Relaxed surfaces of NiZr3N3 (P4/mmm)

Miller indices refer to the conventional cell with roughly a = 3.2 Å, c = 8.2 Å. A slab's termination, or an adsorbate's site, needn't be the most stable one. Unless it was free, the lattice is the bulk crystal's, which may come from another functional.

A (001) slab (6 N, 2 Ni and 6 Zr atoms), relaxed in RPBE with the first 7 atoms held:
14
Lattice="3.2482 0 0 0 3.2482 0 0 0 29.2816" pbc="T T F"
N 0 0 6.208
Zr 1.624 1.624 6.448
Ni 0 0 8.163
Zr 1.624 1.624 9.894
N 0 0 10.067
Zr 0 0 12.283
N 1.624 1.624 12.283
N 0 0 14.497
Zr 1.624 1.624 14.685
Ni 0 0 16.416
Zr 1.624 1.624 18.144
N 0 0 18.33
Zr 0 0 20.433
N 1.624 1.624 20.483

A (001) slab with H added as an adsorbate (1 H, 24 N, 8 Ni and 24 Zr atoms), relaxed in RPBE with the first 28 atoms held:
57
Lattice="6.4965 0 0 0 6.4965 0 0 0 29.2816" pbc="T T F"
N 0 0 6.208
N 3.248 0 6.208
N 0 3.248 6.208
N 3.248 3.248 6.208
Zr 1.624 1.624 6.448
Zr 4.872 1.624 6.448
Zr 1.624 4.872 6.448
Zr 4.872 4.872 6.448
Ni 0 0 8.163
Ni 3.248 0 8.163
Ni 0 3.248 8.163
Ni 3.248 3.248 8.163
Zr 1.624 1.624 9.894
Zr 4.872 1.624 9.894
Zr 1.624 4.872 9.894
Zr 4.872 4.872 9.894
N 0 0 10.067
N 3.248 0 10.067
N 0 3.248 10.067
N 3.248 3.248 10.067
Zr 0 0 12.283
Zr 3.248 0 12.283
N 1.624 1.624 12.283
N 4.872 1.624 12.283
Zr 0 3.248 12.283
Zr 3.248 3.248 12.283
N 1.624 4.872 12.283
N 4.872 4.872 12.283
N 0 0 14.5
N 3.248 0 14.507
N 0 3.248 14.507
N 3.248 3.248 14.51
Zr 1.626 1.626 14.684
Zr 4.871 1.626 14.684
Zr 1.626 4.871 14.684
Zr 4.871 4.871 14.684
Ni 0 0 16.402
Ni 3.248 0 16.425
Ni 0 3.248 16.425
Ni 3.248 3.248 16.427
Zr 1.605 1.605 18.148
Zr 4.891 1.605 18.148
Zr 1.605 4.891 18.148
Zr 4.891 4.891 18.148
N 0 0 18.313
N 3.248 0 18.341
N 0 3.248 18.341
N 3.248 3.248 18.328
Zr 3.248 0 20.438
Zr 0 3.248 20.438
Zr 3.248 3.248 20.401
N 1.632 1.632 20.471
N 4.864 1.632 20.471
N 1.632 4.864 20.471
N 4.864 4.864 20.471
Zr 0 0 20.618
H 0 0 22.576

A (001) slab with H added as an adsorbate (1 H, 24 N, 8 Ni and 24 Zr atoms), relaxed in RPBE with the first 28 atoms held:
57
Lattice="6.4965 0 0 0 6.4965 0 0 0 29.2816" pbc="T T F"
N 0 0 6.208
N 3.248 0 6.208
N 0 3.248 6.208
N 3.248 3.248 6.208
Zr 1.624 1.624 6.448
Zr 4.872 1.624 6.448
Zr 1.624 4.872 6.448
Zr 4.872 4.872 6.448
Ni 0 0 8.163
Ni 3.248 0 8.163
Ni 0 3.248 8.163
Ni 3.248 3.248 8.163
Zr 1.624 1.624 9.894
Zr 4.872 1.624 9.894
Zr 1.624 4.872 9.894
Zr 4.872 4.872 9.894
N 0 0 10.067
N 3.248 0 10.067
N 0 3.248 10.067
N 3.248 3.248 10.067
Zr 0 0 12.283
Zr 3.248 0 12.283
N 1.624 1.624 12.283
N 4.872 1.624 12.283
Zr 0 3.248 12.283
Zr 3.248 3.248 12.283
N 1.624 4.872 12.283
N 4.872 4.872 12.283
N 3.248 3.249 14.5
N 0 3.254 14.51
N 0 6.491 14.51
N 3.248 6.495 14.5
Zr 1.623 1.624 14.68
Zr 4.874 1.624 14.68
Zr 1.625 4.872 14.686
Zr 4.871 4.872 14.686
Ni 0 0.028 16.426
Ni 3.248 0.028 16.411
Ni 0 3.221 16.426
Ni 3.248 3.22 16.411
Zr 1.616 4.872 18.125
Zr 4.88 4.872 18.125
Zr 1.597 1.624 18.16
Zr 4.9 1.624 18.16
N 3.248 0.012 18.313
N 3.248 3.236 18.313
N 0 0.004 18.367
N 0 3.244 18.367
N 1.7 4.872 20.349
N 4.797 4.872 20.349
Zr 3.248 3.249 20.395
Zr 3.248 6.496 20.395
N 1.617 1.624 20.521
N 4.88 1.624 20.521
Zr 0 3.322 20.549
Zr 0 6.423 20.549
H 0 4.872 22.116
